Relaxed surfaces of Ni3Cu13 (Amm2)

Miller indices refer to the conventional cell with roughly a = 5.0 Å, b = 8.4 Å, c = 8.8 Å. A slab's termination, or an adsorbate's site, needn't be the most stable one. Unless it was free, the lattice is the bulk crystal's, which may come from another functional.

A (010) slab (26 Cu and 6 Ni atoms), relaxed in RPBE with the first 16 atoms held:
32
Lattice="5.1353 0 0 0 8.9176 0 0 0 20.5253" pbc="T T F"
Cu 2.568 0.007 5.807
Cu 1.276 2.247 5.829
Cu 3.859 2.247 5.829
Cu 0 4.525 5.82
Cu 2.568 4.529 5.828
Ni 1.276 6.741 5.886
Ni 3.859 6.741 5.886
Ni 0 8.911 5.888
Cu 1.276 0.783 7.936
Cu 3.859 0.783 7.936
Cu 1.276 5.242 7.943
Cu 3.859 5.242 7.943
Cu 0 7.47 7.912
Cu 2.568 7.457 7.923
Cu 0 3.011 7.967
Cu 2.568 2.998 7.955
Cu 2.568 0.06 10.044
Cu 2.568 4.477 10.046
Cu 0 0.057 10.05
Ni 1.279 2.277 10.055
Ni 3.856 2.277 10.055
Ni 0 4.469 10.054
Cu 1.278 6.719 10.056
Cu 3.857 6.719 10.056
Cu 0 3.01 12.118
Cu 2.568 2.999 12.134
Cu 1.281 5.237 12.148
Cu 3.854 5.237 12.148
Cu 1.283 0.782 12.152
Cu 3.852 0.782 12.152
Cu 0 7.476 12.182
Cu 2.568 7.469 12.179

A (010) slab (26 Cu and 6 Ni atoms), relaxed in RPBE with the first 16 atoms held:
32
Lattice="5.1353 0 0 0 8.9176 0 0 0 20.5253" pbc="T T F"
Cu 0 7.473 5.84
Cu 2.568 7.466 5.842
Cu 1.283 0.781 5.865
Cu 3.852 0.781 5.865
Cu 0 3.007 5.901
Cu 2.568 2.996 5.885
Cu 1.28 5.235 5.873
Cu 3.855 5.235 5.873
Cu 0 0.057 7.967
Cu 2.568 0.062 7.967
Ni 1.278 2.276 7.967
Ni 3.858 2.276 7.967
Ni 0 4.461 7.967
Cu 2.568 4.473 7.967
Cu 1.278 6.715 7.967
Cu 3.858 6.715 7.967
Cu 1.279 0.784 10.087
Cu 3.856 0.784 10.087
Cu 0 3.01 10.073
Cu 2.568 2.996 10.082
Cu 1.275 5.234 10.078
Cu 3.86 5.234 10.078
Cu 0 7.467 10.071
Cu 2.568 7.458 10.079
Ni 1.274 6.741 12.117
Ni 3.861 6.741 12.117
Ni 0 8.904 12.121
Cu 2.568 0.002 12.21
Cu 1.276 2.242 12.203
Cu 3.859 2.242 12.203
Cu 0 4.525 12.207
Cu 2.568 4.529 12.197

A (010) slab with OH added as an adsorbate (52 Cu, 1 H, 12 Ni and 1 O atoms), relaxed in RPBE with the first 32 atoms held:
66
Lattice="-10.2705 0 0 -5.1353 -8.9176 0 0 0 20.5253" pbc="T T F"
Cu -7.703 -1.452 5.842
Cu -2.568 -1.452 5.842
Cu -10.271 -1.444 5.84
Cu -5.135 -1.444 5.84
Cu -14.123 -8.137 5.865
Cu -11.553 -8.137 5.865
Cu -8.988 -8.137 5.865
Cu -6.418 -8.137 5.865
Cu -12.838 -5.922 5.885
Cu -10.271 -5.911 5.901
Cu -7.703 -5.922 5.885
Cu -5.135 -5.911 5.901
Cu -11.551 -3.683 5.873
Cu -8.99 -3.683 5.873
Cu -6.415 -3.683 5.873
Cu -3.855 -3.683 5.873
Cu -12.838 -8.856 7.967
Cu -10.271 -8.861 7.967
Cu -7.703 -8.856 7.967
Cu -5.135 -8.861 7.967
Ni -11.548 -6.641 7.967
Ni -8.993 -6.641 7.967
Ni -6.413 -6.641 7.967
Ni -3.858 -6.641 7.967
Ni -10.271 -4.457 7.967
Ni -5.135 -4.457 7.967
Cu -7.703 -4.445 7.967
Cu -2.568 -4.445 7.967
Cu -8.993 -2.202 7.967
Cu -6.413 -2.202 7.967
Cu -3.858 -2.202 7.967
Cu -1.278 -2.202 7.967
Cu -14.138 -8.139 10.101
Cu -11.55 -8.134 10.075
Cu -8.991 -8.134 10.075
Cu -6.403 -8.139 10.101
Cu -12.835 -5.926 10.073
Cu -10.271 -5.903 10.062
Cu -7.706 -5.926 10.073
Cu -5.135 -5.909 10.072
Cu -11.549 -3.669 10.093
Cu -8.992 -3.669 10.093
Cu -6.407 -3.689 10.075
Cu -3.863 -3.689 10.075
Cu -10.271 -1.452 10.113
Cu -7.711 -1.468 10.092
Cu -2.559 -1.468 10.092
Cu -5.135 -1.45 10.063
Ni -6.392 -2.193 12.102
Ni -3.879 -2.193 12.102
Ni -5.135 -0.017 12.111
Cu -12.792 -8.895 12.186
Cu -7.749 -8.895 12.186
Ni -5.135 -8.869 12.191
Cu -11.544 -6.68 12.195
Cu -8.997 -6.68 12.195
Cu -6.415 -6.664 12.196
Cu -3.856 -6.664 12.196
Cu -10.271 -4.448 12.18
Cu -7.688 -4.411 12.19
Cu -5.135 -4.402 12.215
Cu -2.582 -4.411 12.19
Ni -8.911 -2.208 12.215
Ni -1.359 -2.208 12.215
O -10.271 -1.507 13.461
H -10.271 -1.584 14.429

A (010) slab with OH added as an adsorbate (52 Cu, 1 H, 12 Ni and 1 O atoms), relaxed in RPBE with the first 32 atoms held:
66
Lattice="-10.2705 0 0 -5.1353 -8.9176 0 0 0 20.5253" pbc="T T F"
Cu -7.703 -1.452 5.842
Cu -2.568 -1.452 5.842
Cu -10.271 -1.444 5.84
Cu -5.135 -1.444 5.84
Cu -14.123 -8.137 5.865
Cu -11.553 -8.137 5.865
Cu -8.988 -8.137 5.865
Cu -6.418 -8.137 5.865
Cu -12.838 -5.922 5.885
Cu -10.271 -5.911 5.901
Cu -7.703 -5.922 5.885
Cu -5.135 -5.911 5.901
Cu -11.551 -3.683 5.873
Cu -8.99 -3.683 5.873
Cu -6.415 -3.683 5.873
Cu -3.855 -3.683 5.873
Cu -12.838 -8.856 7.967
Cu -10.271 -8.861 7.967
Cu -7.703 -8.856 7.967
Cu -5.135 -8.861 7.967
Ni -11.548 -6.641 7.967
Ni -8.993 -6.641 7.967
Ni -6.413 -6.641 7.967
Ni -3.858 -6.641 7.967
Ni -10.271 -4.457 7.967
Ni -5.135 -4.457 7.967
Cu -7.703 -4.445 7.967
Cu -2.568 -4.445 7.967
Cu -8.993 -2.202 7.967
Cu -6.413 -2.202 7.967
Cu -3.858 -2.202 7.967
Cu -1.278 -2.202 7.967
Cu -14.123 -8.132 10.075
Cu -11.554 -8.132 10.075
Cu -8.994 -8.129 10.079
Cu -6.412 -8.129 10.079
Cu -12.838 -5.902 10.099
Cu -10.273 -5.903 10.067
Cu -7.703 -5.915 10.082
Cu -5.133 -5.903 10.067
Cu -11.553 -3.672 10.102
Cu -8.995 -3.674 10.068
Cu -6.411 -3.674 10.068
Cu -3.853 -3.672 10.102
Cu -10.286 -1.455 10.094
Cu -5.12 -1.455 10.094
Cu -2.568 -1.466 10.121
Cu -7.703 -1.448 10.067
Ni -15.386 -8.898 12.113
Ni -10.291 -8.898 12.113
Ni -8.974 -2.164 12.105
Ni -6.432 -2.164 12.105
Cu -12.838 -8.906 12.209
Cu -7.703 -8.851 12.177
Cu -11.538 -6.69 12.2
Cu -8.993 -6.665 12.204
Cu -6.412 -6.665 12.204
Cu -3.868 -6.69 12.2
Cu -12.838 -4.493 12.223
Cu -10.227 -4.411 12.175
Cu -7.703 -4.381 12.197
Cu -5.178 -4.411 12.175
Ni -11.465 -2.132 12.226
Ni -3.941 -2.132 12.226
O -2.568 -2.799 13.466
H -2.568 -2.608 14.418

A (010) slab with OH added as an adsorbate (52 Cu, 1 H, 12 Ni and 1 O atoms), relaxed in RPBE with the first 32 atoms held:
66
Lattice="-10.2705 0 0 -5.1353 -8.9176 0 0 0 20.5253" pbc="T T F"
Cu -12.838 -8.91 5.807
Cu -7.703 -8.91 5.807
Cu -11.547 -6.67 5.829
Cu -8.994 -6.67 5.829
Cu -6.411 -6.67 5.829
Cu -3.859 -6.67 5.829
Cu -10.271 -4.393 5.82
Cu -7.703 -4.389 5.828
Cu -5.135 -4.393 5.82
Cu -2.568 -4.389 5.828
Ni -8.995 -2.177 5.886
Ni -6.411 -2.177 5.886
Ni -3.859 -2.177 5.886
Ni -1.276 -2.177 5.886
Ni -10.271 -0.006 5.888
Ni -5.135 -0.006 5.888
Cu -14.13 -8.135 7.936
Cu -11.547 -8.135 7.936
Cu -8.994 -8.135 7.936
Cu -6.412 -8.135 7.936
Cu -11.547 -3.676 7.943
Cu -8.994 -3.676 7.943
Cu -6.412 -3.676 7.943
Cu -3.859 -3.676 7.943
Cu -7.703 -1.461 7.923
Cu -2.568 -1.461 7.923
Cu -10.271 -1.448 7.912
Cu -5.135 -1.448 7.912
Cu -12.838 -5.919 7.955
Cu -10.271 -5.906 7.967
Cu -7.703 -5.919 7.955
Cu -5.135 -5.906 7.967
Cu -12.838 -8.86 10.043
Cu -10.267 -8.862 10.043
Cu -5.139 -8.862 10.043
Ni -11.544 -6.644 10.048
Ni -8.986 -6.639 10.038
Ni -6.42 -6.639 10.038
Ni -3.862 -6.645 10.047
Cu -7.703 -4.45 10.034
Cu -8.992 -2.207 10.05
Cu -6.413 -2.207 10.05
Cu -7.703 -8.882 10.071
Ni -10.286 -4.443 10.085
Ni -5.119 -4.443 10.085
Cu -2.568 -4.442 10.066
Cu -3.848 -2.21 10.081
Cu -1.287 -2.21 10.081
Cu -8.994 -8.123 12.149
Cu -6.411 -8.123 12.149
Cu -12.838 -5.982 12.098
Cu -10.252 -5.943 12.116
Cu -7.703 -5.926 12.132
Cu -5.153 -5.943 12.116
Cu -8.963 -3.691 12.144
Cu -6.442 -3.691 12.144
Cu -10.232 -1.426 12.146
Cu -5.174 -1.426 12.146
Cu -14.123 -8.147 12.159
Cu -11.553 -8.147 12.159
Cu -11.469 -3.744 12.192
Cu -3.936 -3.744 12.193
Cu -7.703 -1.456 12.185
Cu -2.568 -1.362 12.245
O -2.568 -3.011 13.515
H -2.568 -3.089 14.482

A (010) slab with O2H added as an adsorbate (52 Cu, 1 H, 12 Ni and 2 O atoms), relaxed in RPBE with the first 32 atoms held:
67
Lattice="-10.2705 0 0 -5.1353 -8.9176 0 0 0 20.5253" pbc="T T F"
Cu -7.703 -1.452 5.842
Cu -2.568 -1.452 5.842
Cu -10.271 -1.444 5.84
Cu -5.135 -1.444 5.84
Cu -14.123 -8.137 5.865
Cu -11.553 -8.137 5.865
Cu -8.988 -8.137 5.865
Cu -6.418 -8.137 5.865
Cu -12.838 -5.922 5.885
Cu -10.271 -5.911 5.901
Cu -7.703 -5.922 5.885
Cu -5.135 -5.911 5.901
Cu -11.551 -3.683 5.873
Cu -8.99 -3.683 5.873
Cu -6.415 -3.683 5.873
Cu -3.855 -3.683 5.873
Cu -12.838 -8.856 7.967
Cu -10.271 -8.861 7.967
Cu -7.703 -8.856 7.967
Cu -5.135 -8.861 7.967
Ni -11.548 -6.641 7.967
Ni -8.993 -6.641 7.967
Ni -6.413 -6.641 7.967
Ni -3.858 -6.641 7.967
Ni -10.271 -4.457 7.967
Ni -5.135 -4.457 7.967
Cu -7.703 -4.445 7.967
Cu -2.568 -4.445 7.967
Cu -8.993 -2.202 7.967
Cu -6.413 -2.202 7.967
Cu -3.858 -2.202 7.967
Cu -1.278 -2.202 7.967
Cu -14.135 -8.131 10.115
Cu -11.55 -8.129 10.079
Cu -8.992 -8.13 10.081
Cu -6.409 -8.134 10.115
Cu -12.847 -5.926 10.096
Cu -10.271 -5.9 10.061
Cu -7.691 -5.929 10.103
Cu -5.136 -5.914 10.085
Cu -11.542 -3.68 10.07
Cu -9.001 -3.68 10.068
Cu -6.413 -3.682 10.07
Cu -3.859 -3.683 10.07
Cu -7.706 -1.46 10.069
Cu -2.567 -1.461 10.071
Cu -10.273 -1.429 10.099
Cu -5.136 -1.449 10.072
Ni -8.99 -2.191 12.106
Ni -6.412 -2.177 12.115
Ni -3.866 -2.179 12.115
Ni -1.288 -2.199 12.109
Ni -5.14 -0.014 12.119
Cu -11.527 -6.673 12.192
Cu -9.018 -6.672 12.191
Cu -14.062 -6.618 12.237
Cu -6.475 -6.622 12.242
Cu -10.272 -4.39 12.203
Cu -7.715 -4.374 12.19
Cu -5.136 -4.354 12.182
Cu -2.559 -4.376 12.193
Ni -10.274 -0.065 12.247
Cu -7.665 -0.018 12.178
Cu -2.615 -0.023 12.181
O -5.169 -7.546 13.473
O -5.521 -7.867 15.048
H -4.604 -7.838 15.384

A (010) slab with O2H added as an adsorbate (52 Cu, 1 H, 12 Ni and 2 O atoms), relaxed in RPBE with the first 32 atoms held:
67
Lattice="-10.2705 0 0 -5.1353 -8.9176 0 0 0 20.5253" pbc="T T F"
Cu -12.838 -8.91 5.807
Cu -7.703 -8.91 5.807
Cu -11.547 -6.67 5.829
Cu -8.994 -6.67 5.829
Cu -6.411 -6.67 5.829
Cu -3.859 -6.67 5.829
Cu -10.271 -4.393 5.82
Cu -7.703 -4.389 5.828
Cu -5.135 -4.393 5.82
Cu -2.568 -4.389 5.828
Ni -8.995 -2.177 5.886
Ni -6.411 -2.177 5.886
Ni -3.859 -2.177 5.886
Ni -1.276 -2.177 5.886
Ni -10.271 -0.006 5.888
Ni -5.135 -0.006 5.888
Cu -14.13 -8.135 7.936
Cu -11.547 -8.135 7.936
Cu -8.994 -8.135 7.936
Cu -6.412 -8.135 7.936
Cu -11.547 -3.676 7.943
Cu -8.994 -3.676 7.943
Cu -6.412 -3.676 7.943
Cu -3.859 -3.676 7.943
Cu -7.703 -1.461 7.923
Cu -2.568 -1.461 7.923
Cu -10.271 -1.448 7.912
Cu -5.135 -1.448 7.912
Cu -12.838 -5.919 7.955
Cu -10.271 -5.906 7.967
Cu -7.703 -5.919 7.955
Cu -5.135 -5.906 7.967
Cu -12.838 -8.861 10.042
Cu -10.267 -8.863 10.042
Cu -5.138 -8.863 10.041
Ni -11.544 -6.644 10.048
Ni -8.987 -6.64 10.04
Ni -6.417 -6.64 10.04
Ni -3.861 -6.645 10.049
Cu -7.702 -4.45 10.035
Cu -8.992 -2.207 10.049
Cu -7.703 -8.875 10.061
Ni -10.284 -4.446 10.083
Ni -5.12 -4.445 10.085
Cu -2.567 -4.443 10.066
Cu -6.413 -2.207 10.05
Cu -3.848 -2.21 10.081
Cu -1.288 -2.211 10.082
Cu -8.993 -8.123 12.148
Cu -6.412 -8.125 12.148
Cu -12.838 -5.983 12.102
Cu -10.252 -5.942 12.116
Cu -7.702 -5.926 12.132
Cu -5.151 -5.941 12.117
Cu -8.964 -3.692 12.142
Cu -6.44 -3.692 12.143
Cu -10.238 -1.43 12.148
Cu -5.17 -1.428 12.15
Cu -14.124 -8.149 12.156
Cu -11.553 -8.149 12.156
Cu -11.478 -3.739 12.19
Cu -3.924 -3.734 12.191
Cu -7.704 -1.456 12.183
Cu -2.571 -1.368 12.224
O -2.565 -3.037 13.509
O -2.619 -3.4 15.015
H -2.29 -2.555 15.379

A (010) slab with O2H added as an adsorbate (52 Cu, 1 H, 12 Ni and 2 O atoms), relaxed in RPBE with the first 32 atoms held:
67
Lattice="-10.2705 0 0 -5.1353 -8.9176 0 0 0 20.5253" pbc="T T F"
Cu -7.703 -1.452 5.842
Cu -2.568 -1.452 5.842
Cu -10.271 -1.444 5.84
Cu -5.135 -1.444 5.84
Cu -14.123 -8.137 5.865
Cu -11.553 -8.137 5.865
Cu -8.988 -8.137 5.865
Cu -6.418 -8.137 5.865
Cu -12.838 -5.922 5.885
Cu -10.271 -5.911 5.901
Cu -7.703 -5.922 5.885
Cu -5.135 -5.911 5.901
Cu -11.551 -3.683 5.873
Cu -8.99 -3.683 5.873
Cu -6.415 -3.683 5.873
Cu -3.855 -3.683 5.873
Cu -12.838 -8.856 7.967
Cu -10.271 -8.861 7.967
Cu -7.703 -8.856 7.967
Cu -5.135 -8.861 7.967
Ni -11.548 -6.641 7.967
Ni -8.993 -6.641 7.967
Ni -6.413 -6.641 7.967
Ni -3.858 -6.641 7.967
Ni -10.271 -4.457 7.967
Ni -5.135 -4.457 7.967
Cu -7.703 -4.445 7.967
Cu -2.568 -4.445 7.967
Cu -8.993 -2.202 7.967
Cu -6.413 -2.202 7.967
Cu -3.858 -2.202 7.967
Cu -1.278 -2.202 7.967
Cu -14.127 -8.133 10.081
Cu -11.55 -8.128 10.074
Cu -8.992 -8.133 10.08
Cu -6.416 -8.131 10.087
Cu -12.84 -5.911 10.091
Cu -10.269 -5.893 10.087
Cu -7.701 -5.919 10.08
Cu -5.139 -5.905 10.073
Cu -11.548 -3.684 10.099
Cu -9.005 -3.683 10.09
Cu -6.409 -3.674 10.069
Cu -3.855 -3.684 10.086
Cu -10.284 -1.455 10.094
Cu -7.707 -1.452 10.063
Cu -2.553 -1.465 10.107
Cu -5.131 -1.443 10.057
Ni -5.129 -8.903 12.112
Ni -6.411 -2.165 12.099
Ni -8.938 -2.14 12.101
Ni -3.91 -2.15 12.104
Ni -5.139 -0.003 12.111
Cu -12.831 -8.9 12.203
Cu -7.705 -8.898 12.204
Cu -11.546 -6.701 12.184
Cu -8.982 -6.687 12.198
Cu -6.412 -6.673 12.208
Cu -3.869 -6.68 12.201
Cu -10.207 -4.437 12.248
Cu -7.68 -4.389 12.184
Cu -5.158 -4.391 12.2
Cu -2.634 -4.431 12.221
Ni -1.265 -2.14 12.229
O -11.531 -3.51 13.53
O -11.28 -3.127 15.058
H -1.934 -3.199 15.365
